Relaxed structures: Pmn21 WTe2(001) on P-3m1 Mg3Nb6O11(0001)

3 cells of WTe2(001) on 2 of Mg3Nb6O11(0001), with [010] along [2-1-10]; the film is strained by −0.4% and −4.0% in the plane and +2.7% along its normal. The learned potential PET-MAD placed the film on the substrate, for up to three pairs of terminations. DFT then relaxed up to 6 Å on each side of the interface, with the rest of the substrate held and the rest of the film rigid, and the same atoms of each slab alone.

The interface (18 Mg, 36 Nb, 66 O, 24 Te and 12 W atoms), relaxed in r2SCAN+rVV10:
156
Lattice="-3.0156 5.2232 0 -9.0469 -5.2232 0 0 0 50.4" pbc="T T F"
Mg -12.016 0.022 7.342
Mg -9.067 -1.753 8.215
Mg -2.986 -1.723 8.306
O -9.043 -3.623 8.598
O -10.672 -0.798 8.601
O -1.354 -0.783 8.559
O -7.508 -0.852 8.726
O -4.574 -0.831 8.708
O -6.021 1.678 8.707
O -6.053 -3.491 8.896
O -2.987 1.759 8.907
Nb -6.027 -1.61 9.885
Nb -7.424 0.807 9.879
Nb -4.634 0.807 9.888
Nb -7.636 -4.408 9.965
Nb -1.395 0.807 9.954
Nb -3.012 3.61 9.955
O -10.53 -2.596 11.063
O -7.555 -2.606 11.079
O -4.519 -2.609 11.079
O -9.052 -0.014 11.079
O -3.011 -0.018 11.067
O -4.536 2.626 11.067
Nb -9.042 -3.614 12.228
Nb -10.667 -0.803 12.228
Nb -7.417 -0.801 12.214
Nb -4.642 -0.808 12.213
Nb -6.032 1.604 12.214
Nb -4.411 4.417 12.226
O -9.047 -1.741 13.409
O -3.016 -1.741 13.409
O -7.634 -4.408 13.517
O -6.031 -1.631 13.517
O -7.444 0.816 13.517
O -4.619 0.816 13.517
O -1.413 0.816 13.517
O -3.016 3.592 13.517
Mg -6.031 -3.482 14.235
Mg -3.016 1.741 14.235
Mg -6.031 0 14.802
Mg 0 0 14.802
Mg -9.047 -1.741 15.368
Mg -3.016 -1.741 15.368
O -9.047 -3.592 16.086
O -10.65 -0.815 16.086
O -7.444 -0.815 16.086
O -4.619 -0.815 16.086
O -1.412 -0.816 16.086
O -6.031 1.631 16.086
O -6.031 -3.482 16.194
O -3.016 1.741 16.194
Nb -7.649 -4.416 17.383
Nb -6.031 -1.614 17.383
Nb -7.429 0.807 17.383
Nb -4.634 0.807 17.383
Nb -1.397 0.807 17.383
Nb -3.016 3.61 17.383
O -7.539 -2.612 18.524
O -4.523 -2.612 18.524
O -9.047 0 18.524
O -3.016 0 18.524
O -4.523 2.612 18.524
O -1.508 2.612 18.524
Nb -9.047 -3.609 19.666
Nb -10.665 -0.807 19.666
Nb -7.429 -0.807 19.666
Nb -4.634 -0.807 19.666
Nb -1.397 -0.807 19.666
Nb -6.031 1.614 19.666
O -9.047 -1.741 20.854
O -3.016 -1.741 20.854
O -7.634 -4.408 20.963
O -6.031 -1.631 20.963
O -7.444 0.816 20.963
O -4.619 0.816 20.963
O -1.413 0.816 20.963
O -3.016 3.592 20.963
Mg -6.031 -3.482 21.68
Mg -3.016 1.741 21.68
Mg -6.031 0 22.247
Mg 0 0 22.247
Mg -9.047 -1.741 22.814
Mg -3.016 -1.741 22.814
O -9.047 -3.592 23.531
O -10.65 -0.815 23.531
O -7.444 -0.815 23.531
O -4.619 -0.815 23.531
O -1.412 -0.816 23.531
O -6.031 1.631 23.531
O -6.031 -3.482 23.64
O -3.016 1.741 23.64
Nb -6.037 -1.618 24.826
Nb -10.667 0.804 24.83
Nb -7.436 0.803 24.825
Nb -4.623 0.812 24.823
Nb -1.397 0.803 24.837
Nb -3.018 3.614 24.838
O -3.037 -0.014 25.945
O -4.545 2.599 25.942
O -1.514 2.604 25.931
O -7.531 -2.616 25.954
O -9.043 0.002 25.952
O -7.564 2.596 25.978
Nb -7.477 -0.839 27.087
Nb -4.624 -0.814 27.098
Nb -6.031 1.624 27.093
Nb -9.08 -3.638 27.16
Nb -10.693 -0.838 27.164
Nb -4.447 4.391 27.194
O -9.066 -1.765 28.123
O -3.052 -1.761 28.145
O -10.607 0.83 28.284
O -1.52 0.824 28.307
O -3.052 3.466 28.294
O -6.048 -1.61 28.441
O -7.435 0.793 28.426
O -4.663 0.789 28.458
Mg -9.06 1.732 28.888
Mg -3.033 1.714 29.092
Mg -6.069 -0.002 29.637
Te -6.105 3.101 31.469
Te -3.125 4.826 31.474
Te -9.207 1.395 31.703
Te -9.18 -2.181 32.122
Te -3.077 1.326 32.053
Te -6.157 -0.392 32.341
W -1.889 -0.73 33.491
W -8.122 -4.318 33.572
W -4.766 -2.444 33.55
W -5.219 1.818 33.71
W -2.398 3.444 33.725
W -8.549 -0.09 33.795
Te -7.176 -2.163 35.103
Te -4.126 -0.312 35.156
Te -1.222 1.393 35.198
Te -7.125 1.314 35.675
Te -10.275 -0.41 35.795
Te -4.168 3.154 35.762
Te -8.619 -3.134 38.86
Te -5.603 -1.392 38.86
Te -2.587 0.349 38.86
Te -8.636 0.369 39.45
Te -5.62 2.11 39.45
Te -2.605 3.851 39.45
W -6.819 -2.772 40.865
W -3.803 -1.031 40.865
W -0.788 0.71 40.865
W -9.404 -1.775 41.079
W -6.388 -0.034 41.079
W -3.373 1.707 41.079
Te -10.6 0.299 42.495
Te -7.585 2.04 42.495
Te -4.569 3.781 42.495
Te -7.599 -1.418 43.082
Te -4.584 0.323 43.082
Te -1.568 2.064 43.082

The strained slab of Pmn21 WTe2(001) alone (24 Te and 12 W atoms), relaxed in r2SCAN+rVV10:
36
Lattice="-3.0156 5.2232 0 -9.0469 -5.2232 0 0 0 25.6" pbc="T T F"
Te -6.658 -3.134 7.004
Te -3.646 -1.386 7.001
Te -0.631 0.355 7.004
Te -9.655 -1.424 7.604
Te -6.64 0.316 7.601
Te -3.625 2.059 7.604
W -8.458 -3.498 8.997
W -5.442 -1.754 8.994
W -2.429 -0.017 8.995
W -8.892 0.734 9.217
W -5.877 2.477 9.213
W -2.86 4.218 9.215
Te -7.694 -1.338 10.605
Te -4.679 0.402 10.601
Te -1.663 2.141 10.6
Te -10.687 0.361 11.212
Te -7.673 2.108 11.211
Te -4.655 3.843 11.209
Te -8.987 -2.58 14.354
Te -5.971 -0.839 14.354
Te -2.956 0.902 14.354
Te -9.004 0.922 14.944
Te -5.989 2.663 14.944
Te -2.973 4.404 14.944
W -7.187 -2.219 16.359
W -4.172 -0.478 16.359
W -1.156 1.263 16.359
W -9.772 -1.221 16.572
W -6.757 0.52 16.572
W -3.741 2.261 16.572
Te -7.953 -4.372 17.989
Te -4.938 -2.63 17.989
Te -1.922 -0.889 17.989
Te -7.968 -0.865 18.576
Te -4.952 0.876 18.576
Te -1.937 2.617 18.576
